Relaxed structures from a DFT study of an O vacancy near the interface of amorphous Al2O3 on amorphous In3GaZn2O8

They can include metastable forms and reference structures, such as a clean host or a free molecule. Learned potentials proposed many of the starting structures, and made any amorphous part.

A periodic cell (Al104Ga20In60O315Zn40), relaxed in HSE06:
539
Lattice="11 11 0 -11 11 0 0 0 26.1985" pbc="T T T"
O -3.467 9.461 0.244
O 7.537 9.472 0.246
O 0.327 10.061 0.202
O 0.321 21.051 0.205
In -2.754 3.52 0.396
In -2.769 14.522 0.405
O -5.471 7.176 0.615
O 5.523 7.189 0.605
In 2.578 3.749 0.673
In 2.578 14.75 0.656
Zn -4.075 11.221 0.8
Zn 6.927 11.232 0.804
Zn -7.408 11.333 0.772
Zn 3.597 11.34 0.77
O -1.759 5.166 1.027
Ga -5.261 5.294 1.049
O -1.76 16.163 1.025
Ga -5.262 16.309 1.049
In 3.457 7.468 1.095
O 1.306 7.71 1.133
In -1.623 9.086 1.082
O -5.009 14.184 1.136
O 5.989 14.195 1.141
In 3.46 18.459 1.096
O 1.307 18.704 1.135
In -1.62 20.084 1.079
O 3.869 5.222 1.418
In 0.099 6.007 1.419
O 3.866 16.218 1.417
In 0.099 17.002 1.416
Zn 0.056 2.402 1.618
Zn 0.053 13.407 1.61
O -1.817 2.253 1.709
O -7.733 9.666 1.747
O 3.268 9.672 1.745
O -1.819 13.254 1.708
Zn 1.33 9.714 1.949
O -7.7 13.026 1.921
O 3.299 13.032 1.919
Zn -9.67 9.702 1.951
O 1.05 3.961 2.276
O 1.047 14.968 2.267
O -1.533 7.483 2.402
O -5.139 11.123 2.429
O 5.86 11.128 2.43
O -1.534 18.483 2.401
O -2.139 10.492 2.58
O 8.862 10.491 2.582
O -10.132 11.784 2.575
O 0.865 11.789 2.572
Zn -2.529 5.719 2.73
Zn -2.528 16.72 2.729
O -4.469 5.665 2.754
In -5.639 13.121 2.776
In 5.36 13.125 2.776
O -4.47 16.672 2.751
O -7.089 7.26 3.149
O 3.911 7.264 3.147
Zn 4.135 5.172 3.424
Zn 4.131 16.17 3.423
Zn -2.121 2.701 3.543
Ga -0.67 11.077 3.507
Ga 10.33 11.075 3.509
Ga -8.649 12.526 3.482
Ga 2.35 12.53 3.478
Zn -2.121 13.7 3.543
O 0.577 6.49 3.606
In -6.739 9.431 3.581
O 0.256 9.432 3.636
In 4.26 9.435 3.58
O 0.575 17.49 3.606
O 0.255 20.43 3.638
O -1.553 4.486 4.025
O -3.836 12.953 3.953
O 7.164 12.955 3.953
O -1.556 15.485 4.024
Ga -0.79 7.724 4.111
Ga -0.792 18.724 4.111
O -4.862 8.925 4.194
O 6.138 8.927 4.192
In -3.74 10.693 4.159
In 7.261 10.695 4.158
O -6.258 14.503 4.179
O 4.74 14.504 4.182
In 0.656 4.424 4.314
Zn 2.32 7.091 4.3
O -7.471 11.335 4.291
O 3.524 11.336 4.29
In 0.655 15.425 4.31
Zn 2.318 18.09 4.299
O -0.96 1.469 4.617
In -4.562 6.899 4.587
In 6.44 6.903 4.588
O -0.961 12.469 4.617
O 2.675 5.257 4.836
O 2.672 16.257 4.835
O 1.777 2.569 4.89
O 1.774 13.571 4.885
O -2.453 7.134 4.996
O -2.454 18.136 4.996
O -8.059 8.688 5.232
O 2.942 8.69 5.232
Zn 1.186 9.48 5.392
Zn 1.185 20.478 5.393
O -2.177 10.165 5.596
O 8.822 10.167 5.598
In -4.687 13.88 5.619
In 6.314 13.88 5.62
O -4.135 4.992 5.683
O -4.136 15.993 5.68
O -0.159 8.089 5.89
O -0.16 19.089 5.891
Zn -6.667 11.501 6.047
O -4.647 11.488 5.997
Zn 4.331 11.503 6.046
O 6.35 11.488 5.994
In -2.032 4.97 6.06
In -2.033 15.968 6.06
In 3.119 3.878 6.229
In 3.117 14.878 6.227
O 0.117 4.853 6.285
O -5.833 6.931 6.263
O 5.17 6.934 6.264
O 0.115 15.854 6.283
Zn 1.167 1.587 6.534
In -1.843 12.039 6.491
In 9.16 12.041 6.49
Zn 1.163 12.589 6.529
O -6.48 13.386 6.611
O 4.519 13.388 6.61
O -2.884 2.941 6.752
In -2.114 8.399 6.834
O -2.887 13.94 6.753
In -2.114 19.4 6.837
O -9.838 10.651 6.876
O 1.157 10.653 6.875
Zn 0.377 6.57 7.068
In -7.108 8.245 7.12
In 3.893 8.248 7.121
Zn 0.375 17.569 7.068
Zn -5.139 5.466 7.313
Zn -5.137 16.467 7.311
O -0.4 2.037 7.496
O -0.404 13.043 7.489
O -1.65 6.407 7.638
O -6.676 10.274 7.598
O 4.323 10.278 7.597
O -1.652 17.406 7.638
O 2.129 2.819 7.76
O 2.127 13.817 7.757
O 1.787 7.756 7.864
O 1.786 18.755 7.865
O -3.819 8.731 7.964
O 7.182 8.734 7.969
In -4.552 10.749 8.003
In 6.447 10.75 8.001
O 4.172 4.705 8.076
O 4.17 15.706 8.078
Ga 0.933 9.463 8.228
Ga 0.936 20.462 8.229
O -2.632 11.548 8.406
O 8.368 11.55 8.403
In -6.991 13.522 8.703
In 4.008 13.524 8.701
O -0.815 9.13 8.789
O -0.814 20.13 8.787
O -4.177 4.816 8.919
O -5.039 12.707 8.932
O 5.961 12.709 8.927
In -3.219 13.768 8.853
In 7.782 13.771 8.852
O -4.178 15.814 8.917
In 0.37 2.999 9.117
In 0.365 13.995 9.115
O -6.62 8.008 9.213
O 4.381 8.013 9.214
Zn -2.364 5.587 9.251
Zn -2.366 16.585 9.251
O -1.564 3.833 9.716
O -1.567 14.831 9.719
Zn 2.257 7.507 9.817
O -9.165 9.632 9.839
O 1.835 9.632 9.836
Zn 2.256 18.506 9.818
In -4.445 8.131 9.859
In 6.557 8.137 9.867
In -7.028 10.077 9.851
In 3.97 10.08 9.851
In 4.799 5.212 10.04
O -7.701 12.032 9.966
O 3.296 12.036 9.968
In 4.796 16.213 10.043
O -4.918 10.157 10.17
O 6.08 10.164 10.169
In -1.733 11.089 10.202
In 9.273 11.093 10.195
O -0.102 1.293 10.334
Ga -0.865 8.057 10.344
O -0.105 12.287 10.328
Ga -0.865 19.058 10.342
O 1.793 3.776 10.4
O -2.51 7.192 10.407
O 1.788 14.773 10.395
O -2.509 18.192 10.406
O 0.507 6.915 10.637
O 0.506 17.914 10.636
Zn -9.445 11.438 10.664
Zn 1.55 11.433 10.663
O -6.407 14.262 10.711
O 4.591 14.262 10.709
Zn -5.054 12.647 10.932
Zn 5.949 12.644 10.924
O -3.033 12.678 10.893
O 7.97 12.682 10.889
O 3.19 6.321 11.046
O -5.012 6.51 11.133
O 5.99 6.506 11.13
O 3.188 17.32 11.051
O -1.173 9.514 11.525
O -1.168 20.521 11.517
Ga -8.034 13.839 11.582
Ga 2.962 13.828 11.572
In -1.796 2.979 11.888
In 1.394 5.343 11.857
In -1.803 13.976 11.895
In 1.389 16.337 11.853
O -7.283 9.532 12.016
O 3.717 9.528 12.014
Zn -3.16 6.42 12.158
Zn -3.156 17.416 12.158
In -6.533 7.48 12.291
In 4.469 7.476 12.288
O -8.893 12.363 12.305
O 2.103 12.355 12.302
O -0.166 3.999 12.441
O -0.17 14.995 12.441
O -3.051 4.558 12.628
O -3.055 15.555 12.632
O -4.791 8.542 12.733
O 6.211 8.542 12.717
O -5.649 12.221 12.699
O 5.349 12.221 12.689
Zn -5.493 10.332 12.806
Zn 5.509 10.331 12.799
O 2.888 15.151 12.848
O 2.899 4.162 12.856
O -0.969 1.425 13.311
Ga -1.09 8.971 13.311
O -0.973 12.409 13.307
Ga -1.091 19.983 13.303
O -2.32 7.592 13.514
O -2.319 18.606 13.498
Ga 0.851 1.463 13.603
Ga 0.847 12.453 13.6
In -8.545 9.445 13.662
In 2.46 9.438 13.661
O 0.613 8.393 13.751
O 0.609 19.397 13.751
O 0.857 5.692 14
O 3.405 7.516 14.01
O 0.854 16.688 14.003
O 3.4 18.529 14.01
Al -0.05 4.228 14.166
Ga -5.093 13.037 14.22
Ga 5.903 13.042 14.206
Al -0.05 15.221 14.167
Al -3.488 4.217 14.301
O -5.32 14.88 14.269
O 5.675 14.885 14.252
Al -3.485 15.217 14.309
Zn 3.857 4.489 14.394
Zn 3.842 15.47 14.387
O -3.286 13.414 14.46
O 7.709 13.419 14.458
In -3.887 8.516 14.604
In 7.109 8.506 14.595
O -9.64 10.973 14.561
O 1.357 10.963 14.559
O 0.948 2.902 14.745
O -4.651 10.465 14.691
O 6.351 10.461 14.679
O 0.943 13.891 14.74
O -1.583 9.939 14.83
O 9.428 9.956 14.822
Al 0.74 7.096 14.96
Al 0.723 18.097 14.956
O -1.553 4.491 15.067
O -1.556 15.479 15.064
In -1.854 12.083 15.212
In 9.148 12.093 15.213
O -3.724 5.696 15.375
O -3.718 16.715 15.361
O -7.949 9.382 15.73
O 3.053 9.373 15.726
O 4.068 5.771 15.936
O -0.801 7.262 15.871
Al -7.376 7.632 15.857
Al 3.645 7.627 15.857
O 5.615 7.693 15.947
O -5.737 12.584 15.949
O 5.25 12.58 15.928
O 4.042 16.774 15.914
O -0.82 18.263 15.867
Al -2.035 5.975 15.967
O -5.387 7.682 15.955
Al -2.037 16.957 15.977
O 1.924 6.87 16.214
O 1.906 17.878 16.213
O 3.025 3.535 16.3
Al -1.242 8.969 16.31
Al -9.182 10.537 16.267
Al 1.821 10.529 16.263
Al -4.849 11.07 16.309
Al 6.148 11.074 16.292
O 3.017 14.532 16.28
Al -1.246 19.978 16.299
Al -5.241 5.86 16.404
Al 5.793 5.856 16.434
Al 1.229 2.656 16.505
Al 1.225 13.647 16.502
O -2.93 8.475 16.626
O 8.064 8.523 16.619
O -0.613 2.079 16.683
Al 2.394 5.197 16.715
O -0.611 13.067 16.679
Al 2.373 16.195 16.699
O -3.165 11.402 16.797
O 7.823 11.428 16.788
O 0.284 9.727 16.936
O 2.057 12.147 16.876
O -8.951 12.154 16.884
O 0.278 20.734 16.934
Al -6.43 13.896 16.973
Al 4.544 13.876 16.956
O 0.658 15.322 17.034
O 0.655 4.324 17.051
O 5.733 15.19 17.23
O -5.232 15.2 17.265
Al -1.224 3.597 17.387
O -5.511 9.854 17.402
O 5.482 9.871 17.398
Al -1.245 14.579 17.378
Al -4.473 8.282 17.495
Al 6.526 8.313 17.484
O -2.109 5.182 17.552
O -2.112 16.164 17.553
O -2.953 13.886 17.843
O 8.04 13.91 17.829
O -7.169 7.763 17.864
O 3.839 7.766 17.874
O -4.389 6.419 17.971
O -4.39 17.484 17.97
Al -3.739 4.478 18.117
O -8.423 10.279 18.22
O 2.581 10.274 18.219
Al -6.932 9.416 18.337
Al 4.074 9.419 18.345
Al -3.084 12.234 18.349
Al 7.908 12.255 18.342
Al -3.737 15.439 18.288
O 2.536 5.32 18.468
O 4.205 13.047 18.452
O -6.795 13.053 18.459
O 2.536 16.317 18.451
Al 0.827 9.636 18.674
Al 2.546 12.148 18.705
Al -8.455 12.158 18.706
Al 0.816 20.64 18.67
O 1.423 2.588 18.819
O 1.435 13.582 18.802
Al 2.682 17.979 18.946
Al 2.697 6.98 18.959
Al 1.083 4.389 19.076
Al 1.088 15.383 19.062
O -0.803 3.516 19.183
O 1.318 8.021 19.177
O -4.204 8.561 19.249
O 6.809 8.602 19.247
O -4.539 11.633 19.167
O 6.462 11.645 19.17
O -0.775 14.508 19.164
O 1.307 19.025 19.164
O -0.859 9.113 19.273
O -0.874 20.108 19.273
O -1.672 11.902 19.366
O 9.317 11.91 19.36
O 0.03 16.785 19.432
Al -0.123 1.872 19.538
O 0.024 5.78 19.452
Al -0.11 12.864 19.529
O -10.242 11.218 19.566
O 0.774 11.218 19.566
Al -3.809 6.833 19.698
Al -3.818 17.879 19.669
O -3.523 4.775 19.874
Al -1.584 5.067 19.947
Al -0.356 7.463 19.911
Al -1.566 16.058 19.898
Al -0.358 18.462 19.903
O -2.097 6.836 20.033
Al -5.933 12.581 19.969
Al 5.063 12.582 19.969
O -2.12 17.804 20.032
O -6.498 9.397 20.132
O 4.509 9.395 20.141
Al -4.648 10.025 20.281
Al 6.357 10.047 20.286
Al -1.535 10.375 20.262
Al 9.462 10.382 20.258
O -7.667 11.92 20.397
O 3.341 11.914 20.396
O 3.403 17.809 20.544
O 3.426 6.797 20.557
O 1.805 4.341 20.913
O -5.095 6.427 20.877
O 5.936 6.401 20.863
O 1.807 15.34 20.897
O -5.111 13.879 20.986
O 5.888 13.875 20.974
O -3.052 10.236 21.056
O 7.951 10.254 21.066
O 0.42 1.919 21.28
Al -6.207 7.804 21.287
Al 4.807 7.802 21.297
O 0.427 12.923 21.271
Al 6.109 15.674 21.325
O -5.456 11.409 21.378
O 5.549 11.407 21.386
Al -4.995 15.666 21.392
Al -7.23 10.524 21.468
Al 3.77 10.519 21.475
Al -10.073 11.205 21.459
Al 0.927 11.211 21.467
O -1.189 4.66 21.629
O 0.121 7.46 21.625
O -8.94 9.85 21.553
O 2.057 9.854 21.556
O -1.208 15.658 21.598
Al 2.91 16.525 21.637
O 0.114 18.454 21.616
Al 2.892 5.533 21.653
O -0.614 10.427 21.741
O 10.386 10.421 21.736
O -4.873 8.832 21.955
O 6.146 8.818 21.959
Al 1.335 3.121 22.093
Al 1.342 14.126 22.084
O 4.299 4.599 22.241
O 4.327 15.605 22.212
Al -4.516 12.702 22.319
Al 6.484 12.72 22.304
Al 1.665 8.187 22.394
Al 1.667 19.172 22.386
Al 0.07 5.784 22.519
Al 0.064 16.775 22.5
O -7.413 8.271 22.584
O 3.594 8.291 22.58
Al -3.485 9.609 22.643
Al 7.526 9.611 22.648
O -2.862 13.318 22.696
O 8.141 13.321 22.698
O -3.85 4.876 22.836
O 1.843 6.337 22.811
O -3.876 15.87 22.844
O 1.839 17.32 22.792
Al -2.204 4.131 22.985
O -8.284 13.425 23.023
O 2.726 13.446 23.016
Al -2.218 15.136 22.962
O 0.605 4.072 23.339
O -7.051 10.933 23.282
O 3.952 10.945 23.285
O 0.583 15.066 23.321
Al -0.599 10.011 23.431
O -10.023 11.419 23.436
O 0.989 11.439 23.433
Al -0.584 21.011 23.429
O -2.072 8.921 23.464
O -4.022 11.102 23.548
Al -6.907 14.401 23.541
Al 4.114 14.424 23.518
O -2.061 19.921 23.462
O 6.998 11.108 23.561
O -1.238 5.91 23.75
O -5.453 13.405 23.694
O 5.554 13.405 23.689
O -1.252 16.904 23.728
O 0.7 8.827 23.86
Al -8.39 11.856 23.876
Al 2.62 11.883 23.877
O 0.703 19.811 23.856
O -6.042 6.437 24.103
O 4.966 6.458 24.078
Al -4.493 5.771 24.242
Al -6.906 7.904 24.212
Al 4.099 7.924 24.211
Al -5.625 10.802 24.334
Al 5.381 10.824 24.335
Al 8.518 12.521 24.257
Al -2.457 12.556 24.265
Al -4.491 16.784 24.253
Al -1.807 7.4 24.407
Al -1.802 18.398 24.4
O -1.678 3.373 24.604
O -1.2 11.336 24.559
O 9.797 11.328 24.564
O -1.689 14.377 24.597
O -3.497 7.128 24.835
O -5.665 9.102 24.808
O 5.34 9.12 24.806
O -3.493 18.142 24.836
Al 0.058 3.824 24.972
Al 0.05 14.828 24.96
O 2.773 8.055 25.344
Al 0.508 11.593 25.348
O -7.02 14.381 25.318
O 3.985 14.394 25.302
O 2.771 19.044 25.348
Al 0.5 0.587 25.358
O -4.426 4.629 25.591
Al 0.97 8.412 25.619
O -8.68 11.595 25.55
O 2.325 11.616 25.55
O -3.564 12.796 25.641
O 7.436 12.797 25.646
Al -5.343 13.566 25.596
Al 5.662 13.588 25.592
O -4.426 15.652 25.605
Al 0.971 19.4 25.618
O -0.79 7.785 25.785
Al -4.505 8.216 25.817
Al 6.498 8.232 25.815
O -5.837 11.752 25.823
O 5.166 11.769 25.826
O 0.416 13.309 25.847
O -0.787 18.772 25.782
O 0.426 2.304 25.855
O 1.005 4.916 25.984
O 1.002 15.918 25.97
